Relaxed surfaces of AgHo2O4 (Cmce)

Miller indices refer to the conventional cell with roughly a = 11.7 Å, b = 5.7 Å, c = 5.7 Å. A slab's termination, or an adsorbate's site, needn't be the most stable one. Unless it was free, the lattice is the bulk crystal's, which may come from another functional.

A (311) slab with CO added as an adsorbate (6 Ag, 1 C, 12 Ho and 25 O atoms), relaxed in RPBE with the first 27 atoms held:
44
Lattice="8.1912 0 0 2.0388 8.5351 0 0 0 23.8672" pbc="T T F"
O 4.298 7.772 6.852
O 8.233 2.306 7.194
O 4.082 2.353 7.242
O 1.95 6.458 7.435
Ag 8.074 5.901 7.581
Ag 3.967 5.967 7.736
Ho 6.181 2.891 7.836
Ho 0.252 0.134 7.91
Ho 3.884 0.282 7.914
Ho 2.021 3.135 7.958
O 6.002 5.359 8.039
O 6.177 0.663 8.456
O 2.054 1.171 8.878
O 3.421 4.547 9.181
O 8.938 4.339 9.411
O 6.268 3.342 9.98
O 6.035 7.99 9.973
O 2.158 7.968 10.097
Ho 6.088 5.704 10.395
Ho 6.129 0.111 10.707
Ag 4.09 2.948 10.684
Ag 8.185 2.948 10.684
Ho 2.05 5.785 10.66
Ho 2.091 0.191 10.972
O 8.061 6.463 11.27
O 1.911 2.554 11.387
O 4.183 6.441 11.394
O 7.433 1.558 11.958
O 4.754 1.356 12.181
O 6.127 4.731 12.493
O 1.999 5.221 12.896
O 2.185 0.54 13.33
Ho 6.159 2.773 13.404
Ho 7.931 5.76 13.448
Ho 1.999 3.006 13.528
Ho 4.275 5.625 13.477
Ag 6.264 8.471 13.626
Ag 0.111 0.011 13.776
O 8.281 7.981 13.913
O 4.098 3.545 14.127
O 8.14 3.589 14.178
O 5.955 6.659 14.513
C 3.525 6.508 16.069
O 3.581 6.884 17.143

A (311) slab with CO added as an adsorbate (6 Ag, 1 C, 12 Ho and 25 O atoms), relaxed in RPBE with the first 27 atoms held:
44
Lattice="8.1912 0 0 2.0388 8.5351 0 0 0 23.8672" pbc="T T F"
O 4.298 7.772 6.852
O 8.233 2.306 7.194
O 4.082 2.353 7.242
O 1.95 6.458 7.435
Ag 8.074 5.901 7.581
Ag 3.967 5.967 7.736
Ho 6.181 2.891 7.836
Ho 0.252 0.134 7.91
Ho 3.884 0.282 7.914
Ho 2.021 3.135 7.958
O 6.002 5.359 8.039
O 6.177 0.663 8.456
O 2.054 1.171 8.878
O 3.421 4.547 9.181
O 8.938 4.339 9.411
O 6.268 3.342 9.98
O 6.035 7.99 9.973
O 2.158 7.968 10.097
Ho 6.088 5.704 10.395
Ho 6.129 0.111 10.707
Ag 4.09 2.948 10.684
Ag 8.185 2.948 10.684
Ho 2.05 5.785 10.66
Ho 2.091 0.191 10.972
O 8.061 6.463 11.27
O 1.911 2.554 11.387
O 4.183 6.441 11.394
O 7.45 1.526 11.966
O 4.755 1.318 12.107
O 6.11 4.803 12.682
O 2.033 5.156 12.845
O 1.949 0.631 13.301
Ho 6.072 2.563 13.393
Ho 4.161 5.509 13.402
Ho 1.993 2.869 13.513
Ho 8.084 5.51 13.45
O 4.036 3.507 14.134
O 8.178 3.511 14.148
Ag 5.574 8.273 14.213
Ag 2.651 8.182 14.482
O 7.073 7.064 15.006
O 6.133 0.535 15.08
C 8.175 7.809 15.134
O 9.245 7.049 15.224

A (311) slab (8 Ag, 16 Ho and 32 O atoms), relaxed in r2SCAN with the first 24 atoms held:
56
Lattice="8.0367 0 0 2.0026 8.3606 0 0 0 25.817" pbc="T T F"
O 5.97 7.836 11.118
O 2.049 7.767 11.185
O 6.021 3.355 11.407
Ag 4.014 2.897 11.848
Ag 8.032 2.897 11.848
Ho 2.003 5.629 11.791
Ho 6.021 5.629 11.791
Ho 2.007 0.165 11.905
Ho 6.025 0.165 11.905
O 2.007 2.439 12.289
O 7.982 6.388 12.511
O 4.06 6.318 12.578
O 4.652 1.448 13.241
O 7.399 1.449 13.239
O 1.957 4.939 13.903
O 6.071 4.87 13.97
O 2.007 0.458 14.192
Ag 0 0 14.633
Ag 4.018 0 14.633
Ho 2.007 2.732 14.576
Ho 6.025 2.732 14.576
Ho 4.014 5.628 14.689
Ho 8.032 5.628 14.689
O 8.032 7.902 15.073
O 7.765 7.418 8.093
O 4.197 7.464 8.165
O 8.003 2.275 8.356
O 4.053 2.292 8.464
O 1.978 6.11 8.715
Ho 0.022 0.081 8.99
Ho 4.014 0.149 8.973
Ho 6.059 2.933 9.134
Ho 1.972 2.971 9.075
Ag 3.964 5.762 9.109
Ag 8.032 5.766 9.095
O 6.006 5.279 9.466
O 6.116 0.947 9.93
O 1.915 1.056 9.895
O 8.657 4.305 10.441
O 3.349 4.305 10.46
O 3.974 3.448 15.311
O 8.078 3.398 15.339
O 2.632 6.901 15.995
O 5.392 6.897 15.98
O 6.044 2.093 16.711
O 1.994 2.043 16.767
O 8.036 5.802 17.202
Ho 4.025 8.232 17.182
Ho 8.028 8.134 17.274
Ho 4.031 2.68 17.379
Ho 8.022 2.688 17.365
Ag 2.05 5.309 17.701
Ag 5.985 5.318 17.705
O 7.993 0.602 17.944
O 4.066 0.511 17.97
O 4.018 4.656 18.213

A (111) slab (6 Ag, 12 Ho and 24 O atoms), relaxed in r2SCAN with the first 17 atoms held:
42
Lattice="6.4538 0 0 2.5046 7.6364 0 0 0 26.4267" pbc="T T F"
O 2.932 5.384 11.164
O 5.762 4.509 11.467
O 4.449 0.609 11.558
Ho 6.043 2.252 11.854
Ho 7.295 6.07 11.854
O 0.825 0.401 12.46
O 1.68 3.011 12.462
Ho 2.915 1.161 13.068
Ho 4.168 4.979 13.068
O 4.509 2.803 13.365
O 5.702 6.539 13.456
O 2.077 5.664 13.759
Ag 0 0 14.359
Ag 1.252 3.818 14.359
O 6.881 1.972 14.96
O 3.257 1.097 15.263
O 4.449 4.833 15.354
O 5.664 0.293 7.769
O 6.925 4.05 7.835
Ho 7.067 1.91 8.182
Ho 2.077 5.677 8.227
O 4.186 6.49 8.648
O 3.309 3.84 8.66
Ho 4.154 0.706 9.335
Ho 5.339 4.637 9.256
O 7.02 6.218 9.644
O 5.648 2.313 9.687
O 2.064 1.465 9.765
Ag 2.503 3.417 10.536
Ag 3.755 7.249 10.542
Ho 5.981 6.481 15.694
Ho 4.764 2.684 15.798
O 7.242 4.592 16.174
O 8.133 7.276 16.175
Ho 1.665 1.568 16.801
Ho 2.879 5.389 16.919
O 4.444 7.046 17.133
O 3.098 3.158 17.181
O 6.106 2.231 17.667
Ag 5.462 0.282 18.298
Ag 6.756 4.173 18.303
O 7.912 5.868 18.632

A (100) slab (8 Ag, 16 Ho and 32 O atoms), relaxed in r2SCAN:
56
Lattice="8.0367 0 0 0.0088 8.0367 0 0 0 26.9279" pbc="T T F"
Ag 0 0 7.522
Ag 4.018 0 7.733
O 2 0 8.03
O 6.036 0 8.03
O 4.019 1.98 8.074
O 4.026 6.057 8.074
Ho 2.224 1.864 9.499
Ho 5.816 1.863 9.499
Ho 2.23 6.173 9.499
Ho 5.821 6.173 9.499
O 0.002 2.026 10.326
O 0.007 6.01 10.326
O 2.107 4.018 10.377
O 5.938 4.018 10.377
O 2.018 0 10.697
O 6.019 0 10.697
O 4.02 1.934 10.763
O 4.025 6.103 10.763
Ho 0.004 4.018 11.391
Ho 0 0 11.582
Ho 4.023 4.018 11.605
Ho 4.018 0 11.773
O 2.571 0 13.464
O 5.465 0 13.464
O 0.002 1.366 13.464
Ag 1.994 2.04 13.464
Ag 6.047 2.04 13.464
O 4.021 2.663 13.464
O 1.314 4.019 13.464
O 6.731 4.018 13.464
O 4.025 5.373 13.464
Ag 1.999 5.997 13.464
Ag 6.052 5.997 13.464
O 0.007 6.671 13.464
Ho 4.018 0 15.155
Ho 0 0 15.346
Ho 4.023 4.018 15.323
Ho 0.004 4.018 15.537
O 2.018 0 16.231
O 6.019 0 16.231
O 4.02 1.934 16.165
O 4.025 6.103 16.165
O 0.002 2.026 16.602
O 2.107 4.018 16.551
O 5.938 4.018 16.551
O 0.007 6.01 16.602
Ho 2.224 1.864 17.428
Ho 5.816 1.863 17.429
Ho 2.23 6.173 17.429
Ho 5.821 6.173 17.428
O 2 0 18.898
O 6.036 0 18.898
O 4.019 1.98 18.854
O 4.026 6.057 18.854
Ag 4.018 0 19.195
Ag 0 0 19.406
